Relaxed structures: V3W on amorphous ZrO2

The learned potential PET-MAD made the oxide and the electrode by melting and quenching. DFT then relaxed the atoms toward forces of 0.1 eV/Å.

A periodic stack of oxide and electrode (O84V64W21Zr42), relaxed in r2SCAN:
211
Lattice="10.5 0 0 0 10.5 0 0 0 25.7278" pbc="T T T"
Zr 3.337 2.538 0.038
O 6.703 5.12 0.102
Zr 3.921 9.25 0.221
Zr 1.048 5.925 0.293
O 3.337 7.229 0.302
Zr 9.28 9.262 0.785
Zr 10 2.328 0.906
O 7.963 7.562 0.927
O 3.276 0.538 1.025
Zr 6.692 1.063 1.084
O 0.272 7.716 1.115
O 5.159 2.732 1.236
O 0.274 4.247 1.257
O 0.154 0.319 1.367
O 7.939 2.732 1.571
O 5.155 8.501 1.744
O 4.855 5.54 1.845
O 7.64 9.88 1.946
O 2.569 2.8 2.026
Zr 6.724 4.377 2.009
O 2.529 8.862 2.182
O 2.015 5.981 2.251
Zr 1.858 0.248 2.55
Zr 6.944 7.989 2.612
Zr 3.769 7.145 2.692
O 5.704 0.919 2.976
O 0.035 2.383 3.044
O 7.529 5.972 2.976
Zr 0.795 7.627 3.112
Zr 4.23 2.524 3.223
Zr 1.325 4.117 3.232
O 9.194 7.957 3.369
O 5.819 3.72 3.72
O 0.571 9.618 3.78
O 0.141 5.764 3.9
O 5.331 7.229 4.001
O 3.073 1.009 4.084
O 8.328 0.767 4.311
O 3.084 3.91 4.318
O 2.487 7.452 4.403
O 8.436 4.076 4.595
Zr 8.825 6.114 4.583
O 7.248 8.845 4.643
Zr 6.423 0.263 4.719
Zr 9.6 2.437 4.889
Zr 9.382 9.537 4.963
O 0.769 3.517 5.242
O 5.407 1.786 5.669
Zr 6.432 3.816 5.739
O 4.852 9.57 5.708
O 7.082 5.954 5.897
Zr 5.924 7.691 5.897
O 9.586 7.674 5.886
O 10.211 0.73 6.022
O 1.933 9.845 6.03
Zr 3.489 0.61 6.213
O 7.917 2.458 6.495
Zr 2.492 3.884 6.454
Zr 2.388 7.945 6.477
O 4.531 4.183 6.554
O 1.938 5.819 6.715
O 2.075 1.869 7.247
O 4.339 7.35 7.212
V 8.97 1.042 7.485
V 6.373 1.626 7.542
V 0.956 0.011 7.637
V 9.521 8.185 7.735
V 7.324 5.668 7.822
V 4.997 9.39 7.881
V 8.365 3.685 8.058
V 0.719 5.633 8.263
V 7.237 9.888 8.309
W 5.206 3.842 8.507
V 3.034 6.211 8.554
V 0.447 2.193 8.858
V 5.481 6.781 8.889
V 2.977 1.684 9.078
V 1.133 8.125 9.161
V 3.142 9.731 9.199
V 9.351 6.29 9.269
W 9.531 10.207 9.457
V 5.325 0.883 9.644
V 7.795 2.049 9.729
V 7.669 7.679 9.81
W 2.29 4.077 9.905
W 9.94 4.006 10.313
W 7.005 4.679 10.313
V 1.311 0.041 10.517
V 5.681 8.975 10.519
V 3.481 7.81 10.574
V 4.279 5.499 10.753
V 4.58 2.935 10.902
V 1.21 6.251 10.9
V 9.853 8.209 10.948
V 7.642 10.321 11.098
V 3.664 0.227 11.549
W 9.689 1.674 11.494
V 6.096 6.712 11.667
W 1.84 2.277 11.778
V 8.738 5.942 11.778
W 6.618 2.074 12.226
V 1.774 8.776 12.197
V 0.51 4.483 12.615
V 8.535 3.648 12.734
W 3.104 4.548 12.72
W 7.716 8.346 12.668
V 5.92 4.46 12.81
V 5.753 10.38 12.823
V 4.759 8.398 12.94
W 10.092 9.845 12.917
V 2.564 6.991 13.108
V 10.351 6.997 13.418
W 4.14 2.107 13.459
W 8.031 0.544 13.982
W 1.76 0.689 14.025
V 10.178 2.17 13.987
W 4.83 6.266 14.2
W 7.889 6.233 14.406
V 1.931 3.348 14.548
V 3.824 9.986 14.556
V 7.103 3.683 14.774
V 1.23 8.496 15.002
V 8.999 8.509 15.006
V 6.31 8.793 15.045
V 10.04 4.369 15.157
V 1.991 5.893 15.183
W 5.907 1.255 15.39
W 4.307 4 15.352
V 10.176 0.066 15.614
V 3.788 7.84 15.835
W 3.438 1.7 16.225
V 8.509 2.202 16.199
V 10.194 6.423 16.203
V 6.095 6.177 16.311
W 0.849 2.143 16.485
V 7.851 10.05 16.596
V 2.151 10.03 16.717
V 8.123 5.053 16.902
V 6.12 3.383 17.047
V 4.986 9.858 17.033
V 1.769 4.638 17.197
V 3.968 5.661 17.243
V 7.861 7.574 17.207
W 10.18 8.662 17.44
V 9.617 3.609 17.728
V 2.196 7.838 17.779
V 6.819 1.204 18.029
V 9.738 0.682 18.14
O 5.47 10.271 18.94
O 6.151 2.85 18.962
O 8.258 4.816 18.974
O 4.467 4.986 19.036
O 7.539 7.497 19.098
O 0.363 7.6 19.187
Zr 1.367 2.509 19.288
O 1.675 4.871 19.3
Zr 6.413 5.828 19.369
Zr 7.445 9.54 19.395
Zr 10.239 5.658 19.495
O 0.412 0.775 19.744
O 7.989 1.065 19.704
O 2.721 8.356 19.71
O 10.046 3.34 19.773
O 3.255 1.646 19.961
Zr 3.261 6.27 20.13
Zr 3.754 10.096 20.128
Zr 8.039 3.017 20.187
Zr 4.615 3.136 20.327
Zr 0.562 9.336 20.341
O 5.213 6.974 20.611
O 9.027 9.309 20.714
O 6.404 4.327 20.995
O 3.399 4.401 21.327
O 9.855 5.501 21.454
O 5.09 9.687 21.597
O 2.154 10.061 21.757
O 5.344 2.139 21.938
O 3.104 6.966 22.104
O 8.461 2.919 22.222
O 0.269 8.283 22.204
Zr 5.298 7.636 22.677
Zr 8.838 9.049 22.698
O 7.367 7.641 22.751
O 1.218 3.676 23.031
O 7.332 10.438 22.997
O 10.056 0.4 23.121
Zr 6.16 3.879 23.106
Zr 9.75 4.515 23.199
O 4.948 5.672 23.238
Zr 1.985 8.282 23.2
Zr 5.313 0.494 23.332
Zr 2.778 4.886 23.256
O 7.718 5.07 23.462
Zr 1.486 0.908 23.702
Zr 8.455 1.538 23.776
O 4.098 8.998 23.792
O 3.488 1.317 23.979
O 1.613 6.431 24.038
O 6.543 2.143 24.254
O 4.422 3.716 24.331
O 9.095 8.527 24.648
O 9.486 2.995 24.721
O 1.745 9.681 24.655
O 9.761 5.786 24.828
Zr 7.819 6.717 24.789
O 5.805 7.367 24.809
O 5.57 0.009 25.433
O 1.336 2 25.36
O 2.692 4.667 25.512
Zr 4.723 5.743 25.544
O 8.539 0.699 25.71

A periodic stack of oxide and electrode (O84V64W21Zr42), relaxed in r2SCAN:
211
Lattice="10.5 0 0 0 10.5 0 0 0 25.7686" pbc="T T T"
Zr 7.156 1.148 0.036
Zr 3.985 0.236 0.142
Zr 2.052 3.747 0.271
Zr 6.896 5.988 0.447
O 3.06 1.842 0.787
Zr 9.289 9.099 0.95
O 0.581 2.411 1.211
Zr 9.319 3.426 1.214
O 0.345 4.919 1.33
O 3.275 6.887 1.28
O 0.318 7.481 1.309
O 5.573 1.217 1.441
Zr 2.112 8.575 1.722
O 0.552 10.006 1.685
O 8.351 0.347 1.763
O 7.353 2.98 1.947
O 8.359 5.329 1.869
O 3.013 4.023 2.092
O 3.668 9.948 2.074
O 5.763 5.716 2.15
Zr 4.069 2.298 2.568
O 8.611 8.027 2.603
Zr 0.612 1.16 2.811
Zr 3.757 5.707 2.865
Zr 10.146 6.232 2.87
O 6.197 9.552 3.132
Zr 7.164 1.081 3.219
O 9.518 2.346 3.247
Zr 7.025 4.604 3.414
O 2.45 1.618 3.552
O 1.717 6 3.592
O 4.981 3.862 3.71
O 2.258 8.697 3.74
Zr 4.293 9.428 4.073
O 5.106 1.177 4.155
O 9.137 4.859 4.224
Zr 7.501 8.606 4.287
O 4.129 7.152 4.378
O 7.283 2.796 4.557
O 10.247 7.332 4.583
O 8.186 0.009 4.669
O 7.082 6.498 4.716
O 0.378 0.48 4.797
Zr 1.818 7.271 5.25
Zr 9.366 2.913 5.264
O 0.862 3.126 5.43
O 5.685 8.855 5.6
Zr 2.09 1.293 5.692
Zr 5.468 2.598 5.744
O 3.311 10.075 5.776
Zr 8.931 6.279 5.939
O 5.725 4.612 6.149
Zr 5.36 6.731 6.178
O 3.428 2.966 6.301
O 8.413 8.32 6.271
Zr 9.768 10.022 6.369
O 3.197 5.891 6.493
O 0.932 8.712 6.538
O 0.431 5.963 6.637
O 8.62 4.333 6.656
O 9.448 1.57 6.846
Zr 1.747 4.286 6.902
O 6.966 2.295 7.15
V 4.773 10.019 7.169
V 4.367 4.416 7.673
V 6.99 4.204 7.793
V 2.139 9.768 7.814
V 0.38 7.46 8.089
V 0.438 1.652 8.207
W 3.287 1.918 8.237
V 9.826 4.758 8.235
V 3.103 6.869 8.244
V 8.265 7.943 8.273
V 8.299 1.652 8.495
V 5.819 1.721 8.604
W 6.167 6.263 9.007
V 4.884 8.453 8.961
V 10.031 9.813 9.408
W 7.271 9.976 9.499
V 2.281 3.686 9.729
V 4.287 10.356 9.842
W 4.992 3.702 9.953
V 1.135 5.93 9.995
V 10.327 3.345 10.122
V 7.632 3.623 10.078
V 8.902 5.739 10.083
W 2.14 8.556 10.056
W 1.664 0.755 10.173
V 3.687 5.996 10.236
V 10.082 7.747 10.806
V 7.292 7.89 10.757
W 9.264 1.255 11.025
V 6.683 1.384 11.047
V 3.951 1.742 11.232
V 4.641 7.854 11.469
W 6.365 5.558 11.561
V 2.971 4.454 11.976
W 1.177 2.251 12.161
V 0.338 5.209 12.184
V 5.733 9.817 12.197
W 2.121 7.319 12.339
V 8.361 9.565 12.289
W 0.446 9.826 12.278
V 8.73 3.531 12.432
V 8.565 6.437 12.546
W 3.061 10.132 12.492
W 5.808 3.195 12.617
V 6.539 7.641 13.376
V 10.239 7.614 13.526
V 7.428 1.345 13.631
W 4.388 5.561 13.718
W 3.403 2.807 13.758
V 9.795 1.27 13.915
V 4.222 8.215 14.047
V 4.95 0.901 14.133
W 7.119 4.969 14.128
W 0.888 3.586 14.334
V 1.639 0.772 14.538
V 1.695 6.029 14.537
V 1.424 8.85 14.623
V 9.645 5.467 14.702
V 9.072 9.617 14.727
V 6.317 9.521 15.126
V 8.863 3.143 15.291
V 8.052 7.33 15.316
V 5.672 3.248 15.449
V 3.464 9.789 15.589
V 5.701 6.326 15.697
V 3.352 4.504 15.98
V 3.272 2.003 16.134
V 3.016 7.064 16.109
W 7.421 1.13 16.24
V 0.03 7.723 16.198
V 0.83 2.411 16.617
V 9.976 0.327 16.702
V 7.696 4.697 16.664
V 0.381 4.945 16.83
W 4.858 8.274 17.009
V 8.074 9.26 17.153
W 5.026 0.428 17.332
V 1.902 10.202 17.397
V 9.233 6.607 17.524
V 5.158 2.823 17.793
V 9.051 2.93 17.81
V 4.927 5.182 17.904
V 2.656 4.051 18.129
O 1.172 5.249 18.618
W 2.724 1.745 18.697
V 0.175 1.626 18.81
O 4.655 9.337 18.778
Zr 2.489 6.851 19.11
O 1.78 8.859 19.068
O 8.116 9.079 19.215
Zr 10.187 9.133 19.155
O 6.005 3.726 19.273
O 9.729 6.955 19.444
O 3.75 5.239 19.533
Zr 6.401 10.11 19.638
O 9.292 3.113 19.717
O 10.148 0.434 20.159
Zr 10.33 4.92 20.18
O 6.341 7.731 20.337
O 7.401 1.24 20.433
Zr 3.17 9.852 20.378
Zr 4.188 3.481 20.578
O 3.601 7.769 20.689
O 2.948 1.574 20.753
Zr 7.311 3.493 20.861
O 8.389 5.296 20.934
O 1.457 6.124 20.935
Zr 8.188 7.381 20.92
O 4.992 10.28 21.203
O 9.546 8.873 21.631
Zr 8.849 0.587 21.727
O 5.716 4.908 21.67
Zr 5.134 7.012 21.819
O 5.522 2.499 21.933
O 1.894 10.042 22.042
O 0.291 4.076 22.106
O 3.034 3.658 22.332
O 8.323 2.572 22.423
Zr 2.021 1.637 22.663
O 7.231 7.254 22.736
Zr 1.863 5.463 22.776
O 7.278 10.164 22.768
Zr 5.476 0.686 22.949
O 10.462 1.148 22.926
Zr 0.645 8.634 23.032
O 10.473 6.604 23.229
O 4.022 5.855 23.302
O 2.298 7.571 23.275
O 4.929 8.35 23.357
Zr 9.806 3.092 23.689
Zr 5.103 3.942 23.682
O 3.547 0.958 23.804
Zr 6.894 8.536 24.248
O 1.302 2.89 24.276
O 6.089 2.171 24.387
O 6.53 4.873 24.706
Zr 3.662 7.248 24.814
O 0.009 8.684 24.881
O 5.701 10.259 24.925
O 9.414 4.613 25.022
O 1.798 5.678 24.966
O 3.858 3.986 25.189
Zr 10.351 6.411 25.237
O 8.118 9.897 25.252
O 8.829 2.207 25.384
O 8.335 7.329 25.576
O 5.647 7.45 25.598
O 2.874 9.053 25.552

A periodic stack of oxide and electrode (O84V64W21Zr42), relaxed in r2SCAN:
211
Lattice="10.5 0 0 0 10.5 0 0 0 25.5887" pbc="T T T"
O 2.706 2.382 0.058
O 5.233 2.555 0.098
Zr 7.533 9.547 0.124
Zr 7.322 2.312 0.234
Zr 3.912 4.378 0.183
O 1.759 8.553 0.305
O 9.146 3.624 0.361
O 5.671 5.521 0.428
O 8.514 0.787 0.889
O 0.737 0.979 0.939
O 9.737 9.103 0.857
O 6.035 0.361 1.033
O 2.942 6.148 1.129
O 3.327 0.011 1.38
O 0.406 6.432 1.389
O 8.134 5.879 1.607
O 4.799 8.344 1.675
O 0.963 3.538 1.847
Zr 6.17 6.843 1.915
O 7.535 8.464 1.909
O 7.042 3.356 1.976
Zr 2.827 8.347 1.997
Zr 2.337 1.815 2.16
O 3.618 3.785 2.258
Zr 9.925 0.203 2.446
Zr 9.412 7.457 2.351
Zr 9.013 3.987 2.498
Zr 1.846 5.282 2.754
Zr 5.151 10.228 2.843
O 9.566 2.159 3.132
Zr 5.431 2.98 3.25
O 3.985 1.465 3.319
O 0.04 8.875 3.297
O 1.23 0.757 3.475
O 10.239 5.352 3.472
O 2.154 7.167 3.498
O 6.384 1.237 3.664
O 5.883 6.222 3.675
O 3.423 9.412 3.729
O 6.105 9.039 4.199
O 8.783 10.493 4.319
O 8.111 3.904 4.436
O 8.6 7.364 4.395
O 2.504 5.049 4.761
O 5.135 3.651 5.045
Zr 2.764 0.259 5.174
Zr 9.588 1.986 5.188
Zr 9.246 5.493 5.344
Zr 9.844 8.98 5.342
Zr 6.819 0.069 5.435
O 2.395 2.212 5.364
Zr 6.36 7.403 5.423
Zr 2.426 7.069 5.607
O 4.756 0.395 5.847
O 0.337 6.833 5.831
O 1.659 9.062 5.906
O 10.214 3.702 6.001
O 4.448 7.057 6.132
O 0.01 0.502 6.168
O 7.788 1.819 6.219
Zr 3.22 3.751 6.164
O 7.301 5.66 6.208
Zr 6.766 3.621 6.449
O 9.451 8.748 7.33
O 4.901 3.498 7.509
O 1.737 3.515 7.625
V 0.073 6.453 7.704
V 7.523 9.12 7.702
V 4.766 10.317 7.662
V 10.264 4.092 7.906
V 4.33 7.794 7.937
W 2.353 9.328 7.903
V 9.922 0.113 7.987
V 7.895 5.932 8.053
V 7.667 1.145 8.156
V 5.498 2.048 8.829
V 5.422 4.812 8.839
V 1.904 5.06 8.834
V 1.526 2.216 8.952
V 9.599 8.206 9.152
W 7.882 3.7 9.255
V 6.604 7.62 9.335
W 1.694 7.523 9.653
V 9.644 1.842 9.826
V 6.057 9.893 9.937
W 0.866 10.191 9.99
W 3.434 1.025 10.073
W 9.636 5.921 10.115
V 4.045 6.293 10.234
V 3.847 8.962 10.212
V 8.527 9.887 10.19
V 5.443 3.314 10.815
W 2.917 3.701 10.763
V 0.212 3.852 10.805
W 6.637 5.587 10.963
W 7.505 1.498 11.131
V 1.195 1.837 11.572
V 1.533 5.762 11.562
V 8.084 7.846 11.554
V 5.431 7.87 11.849
W 0.173 8.04 11.844
V 5.274 0.608 11.85
V 8.209 3.826 11.855
V 2.242 10.241 12.077
V 9.772 10.461 12.377
W 2.877 7.541 12.619
V 3.554 2.199 12.709
W 4.297 5.222 12.835
V 9.6 5.522 12.888
V 9.768 2.591 13.158
V 5.989 3.39 13.27
V 1.647 3.999 13.317
W 6.913 9.47 13.373
W 7.152 6.346 13.465
V 3.97 9.613 13.496
V 7.628 1.539 13.757
V 9.213 8.066 13.927
W 1.22 1.555 14.225
W 1.102 9.367 14.22
V 5.017 7.351 14.331
V 5.245 1.121 14.409
W 0.892 6.653 14.368
V 8.098 3.967 14.558
V 3.901 3.208 14.935
V 9.294 10.266 14.934
V 3.093 5.488 15.208
V 0.083 4.239 15.371
V 6.023 5.179 15.509
V 3.027 0.536 15.601
V 2.769 8.087 15.592
W 8.959 6.039 15.787
V 7.423 8.037 15.786
W 5.052 9.388 15.879
V 7.139 0.252 15.979
V 9.278 1.907 15.996
V 6.469 2.653 15.956
V 10.372 8.021 16.502
W 1.82 3.03 16.59
V 4.83 6.815 16.691
W 0.869 0.1 16.772
V 4.72 1.297 17.174
V 4.386 4.023 17.295
V 1.766 6.155 17.252
V 7.957 3.907 17.383
V 9.003 9.867 17.508
V 7.093 6.375 17.866
V 10.04 4.774 17.98
V 6.316 8.799 17.991
V 7.855 1.321 18.248
V 10.393 2.279 18.151
V 2.472 1.501 18.255
Zr 3.518 9.248 18.471
O 1.691 10.108 18.627
O 2.459 7.054 18.912
O 4.268 0.754 19.03
O 7.426 10.073 18.99
O 7.089 2.895 19.072
O 4.629 4.326 19.125
O 9.883 8.648 19.076
Zr 4.415 6.363 19.234
O 5.062 8.43 19.644
O 1.028 1.837 19.837
Zr 5.094 2.497 19.894
O 9.767 5.275 19.878
Zr 0.57 6.949 19.905
O 6.871 6.392 20.056
Zr 8.043 8.489 20.132
Zr 7.886 4.409 20.198
Zr 0.33 10.316 20.178
Zr 0.424 3.648 20.679
O 1.437 8.573 20.945
O 1.496 5.399 21.033
O 8.947 10.338 21.105
O 4.213 5.879 21.342
O 6.063 1.285 21.404
O 6.277 3.973 21.412
O 9.428 7.429 21.365
O 3.736 2.887 21.453
O 9.164 2.994 21.533
O 3.45 10.294 21.594
Zr 5.905 6.804 21.96
O 7.006 8.635 21.983
O 0.709 0.483 22.102
Zr 2.538 1.442 22.446
Zr 5.425 10.096 22.381
Zr 2.829 4.885 22.519
Zr 9.063 1.159 22.621
O 1.463 3.229 22.576
O 4.501 8.207 22.605
Zr 2.462 8.682 22.659
Zr 5.816 2.888 22.984
O 7.437 6.132 23.042
Zr 8.956 7.778 23.26
O 4.414 1.355 23.416
O 2.51 6.715 23.442
O 0.521 8.313 23.708
O 7.363 1.487 23.754
O 4.382 4.284 23.766
O 8.947 9.796 23.984
O 2.405 10.361 24.059
O 10.357 1.57 24.219
O 7.093 3.843 24.342
O 9.747 6.154 24.398
O 5.721 9.847 24.396
O 1.818 4.66 24.839
O 7.61 7.647 24.99
Zr 0.412 10.055 24.955
Zr 7.845 5.511 25.058
Zr 1.168 6.698 25.09
Zr 4.364 0.664 25.348
Zr 0.671 3.004 25.394

A periodic stack of oxide and electrode (O84V64W21Zr42), relaxed in r2SCAN:
211
Lattice="10.5 0 0 0 10.5 0 0 0 25.4934" pbc="T T T"
O 8.156 0.477 0.138
O 6.256 4.333 0.066
Zr 3.675 9.601 0.065
O 2.553 6.066 0.19
O 8.828 3.574 0.348
Zr 7.945 5.619 0.263
Zr 7.15 2.35 0.363
Zr 4.683 5.967 0.518
O 0.141 1.722 1.044
O 8.663 7.601 0.977
O 4.284 7.903 1.349
O 10.479 9.54 1.286
O 0.724 4.224 1.356
O 5.624 1.896 1.634
O 2.818 10.37 1.645
O 3.819 4.611 1.937
O 0.71 7.123 1.868
O 6.516 9.411 1.862
O 6.14 6.153 2.084
Zr 1.957 5.556 2.237
O 8.024 2.146 2.324
O 8.555 5.17 2.26
Zr 1.145 0.491 2.447
Zr 9.633 3.377 2.535
Zr 5.591 7.926 2.942
Zr 9.512 8.225 2.87
Zr 4.471 2.906 3.04
Zr 6.909 0.606 3.136
O 2.545 2.008 3.169
O 8.69 10.054 3.341
O 10.479 1.839 3.739
O 7.699 7.519 3.686
O 2.98 6.734 3.85
O 0.785 4.415 3.876
Zr 7.274 5.399 3.86
O 0.643 9.5 3.85
O 5.085 1.186 4.04
O 6.043 3.826 3.993
O 10.346 7.044 4.395
O 5.981 9.332 4.483
O 8.728 4.026 4.597
O 3.423 3.849 4.822
O 5.617 6.631 4.79
Zr 1.665 2.772 4.857
Zr 1.687 7.937 4.88
O 7.744 1.289 5.038
Zr 9.624 0.312 5.097
O 3.128 9.389 5.464
Zr 10.176 5.289 5.562
Zr 4.805 0.057 5.716
O 1.137 0.913 5.719
Zr 3.985 5.576 5.722
Zr 7.115 7.963 5.834
O 8.22 6.158 5.946
O 8.872 9.043 5.865
O 1.696 6.143 6.016
Zr 7.161 2.961 6.166
O 5.433 1.856 6.633
O 0.605 3.479 6.62
O 5.622 4.517 6.644
V 1.886 10.014 6.96
O 6.127 9.447 7.074
V 0.581 1.549 7.505
W 9.937 9.238 7.569
V 8.459 5.897 7.907
V 1.565 6.651 7.883
V 4.524 8.516 7.872
V 4.78 3.227 8.045
V 2.1 3.63 8.096
V 6.016 0.707 8.228
V 9.783 3.625 8.179
V 6.194 5.632 8.19
V 3 0.875 8.575
V 8.845 0.951 8.552
V 3.458 5.634 8.873
V 7.157 8.78 8.901
V 7.302 2.984 9.179
V 2.335 8.721 9.205
W 10.121 7.471 9.436
V 0.491 10.486 9.552
V 0.593 4.937 9.674
V 4.757 9.931 9.908
V 0.824 2.29 10.004
W 5.011 7.236 10.027
W 4.877 2.04 10.388
V 5.554 4.487 10.352
V 8.342 4.793 10.423
V 7.634 6.87 10.443
V 7.015 0.609 10.497
V 2.864 3.625 10.568
V 1.948 6.535 10.709
V 9.02 1.989 10.866
W 8.969 9.398 10.942
W 2.568 0.526 11.073
V 0.963 8.91 11.489
W 3.518 8.616 11.736
V 6.395 8.821 11.654
V 10.327 3.647 11.906
W 10.072 6.687 11.939
W 3.888 5.703 11.965
V 6.982 2.89 12.185
W 5.106 0.479 12.557
W 6.381 5.683 12.582
V 0.045 0.84 12.65
V 7.845 0.253 12.926
V 1.777 4.692 12.95
V 2.261 2.099 12.951
V 4.59 3.23 13.225
V 8.599 4.834 13.304
W 8.059 7.926 13.356
W 2.041 7.235 13.484
V 5.027 7.76 13.489
V 10.325 9.086 13.621
V 2.362 9.877 13.738
V 8.745 2.357 14.212
V 0.258 3.366 14.492
V 10.104 6.472 14.52
V 6.488 1.548 14.706
V 4.141 5.329 14.68
W 3.951 1.004 14.924
W 6.652 4.203 14.86
V 6.115 9.461 14.917
V 2.566 3.245 15.123
V 6.478 6.824 15.238
V 8.918 10.487 15.236
W 1.045 0.871 15.437
V 1.581 5.636 15.55
W 3.754 7.65 15.573
V 0.952 8.414 15.812
V 9.111 4.52 16.04
V 8.852 8.007 16.029
V 4.808 3.1 16.264
V 7.266 2.648 16.845
W 3.127 9.821 16.755
V 7.31 9.587 16.989
W 0.796 3.475 17.09
V 9.447 1.762 17.202
V 5.397 0.59 17.269
V 7.522 6.258 17.34
V 2.971 1.736 17.413
V 5.311 5.331 17.381
V 10.306 9.792 17.369
W 10.495 6.113 17.454
V 2.883 4.678 17.587
V 5.34 8.129 17.627
W 2.428 7.25 17.726
O 8.104 2.352 18.658
O 0.302 2.499 18.815
O 7.895 6.117 19.213
O 0.327 9.597 19.16
O 5.586 1.077 19.282
O 2.97 1.597 19.287
O 5.473 4.825 19.31
Zr 7.618 0.524 19.495
Zr 7.546 4.166 19.522
O 10.445 5.959 19.466
O 2.863 4.442 19.551
O 4.932 8.113 19.563
O 2.215 7.35 19.728
Zr 0.917 0.895 20.001
Zr 4.463 2.972 19.989
Zr 6.999 7.707 19.957
Zr 4.167 10.175 20.002
Zr 0.794 4.184 20.092
Zr 0.213 7.841 20.175
Zr 4.013 6.195 20.253
O 8.362 9.158 20.272
O 9.465 1.062 20.717
O 9.178 4.05 20.925
O 2.408 10.125 20.954
O 6.638 3.279 21.209
O 1.458 2.457 21.362
O 5.913 6.607 21.415
O 4.304 1.465 21.484
O 9.127 7.213 21.625
O 7.172 0.564 21.672
O 4.151 4.305 21.71
O 1.005 5.299 21.904
O 0.382 9.128 21.902
O 4.872 9.366 21.947
O 3.352 7.133 22.006
Zr 8.56 2.293 22.163
Zr 8.853 9.507 22.283
Zr 9.505 5.519 22.657
Zr 2.341 8.971 22.747
Zr 5.522 0.647 23.011
Zr 2.703 2.153 22.987
Zr 5.808 4.063 23.103
Zr 5.44 7.629 23.093
O 9.357 0.714 23.267
O 9.765 3.458 23.341
O 7.11 8.899 23.27
O 7.582 5.184 23.379
Zr 2.533 5.795 23.428
O 3.329 0.203 23.622
O 1.192 7.258 23.583
O 7.052 2.278 23.702
O 4.606 2.501 23.787
O 4.635 5.637 23.91
O 2.107 3.89 24.022
O 1.145 1.589 24.234
O 3.743 8.078 24.2
O 9.385 8.886 24.387
O 9.819 5.867 24.743
O 1.528 9.393 24.777
O 5.55 10.182 24.901
Zr 10.287 0.23 25.038
Zr 0.373 3.338 25.023
O 6.394 7.153 25.076
Zr 0.312 7.688 25.42
Zr 7.423 9.063 25.42
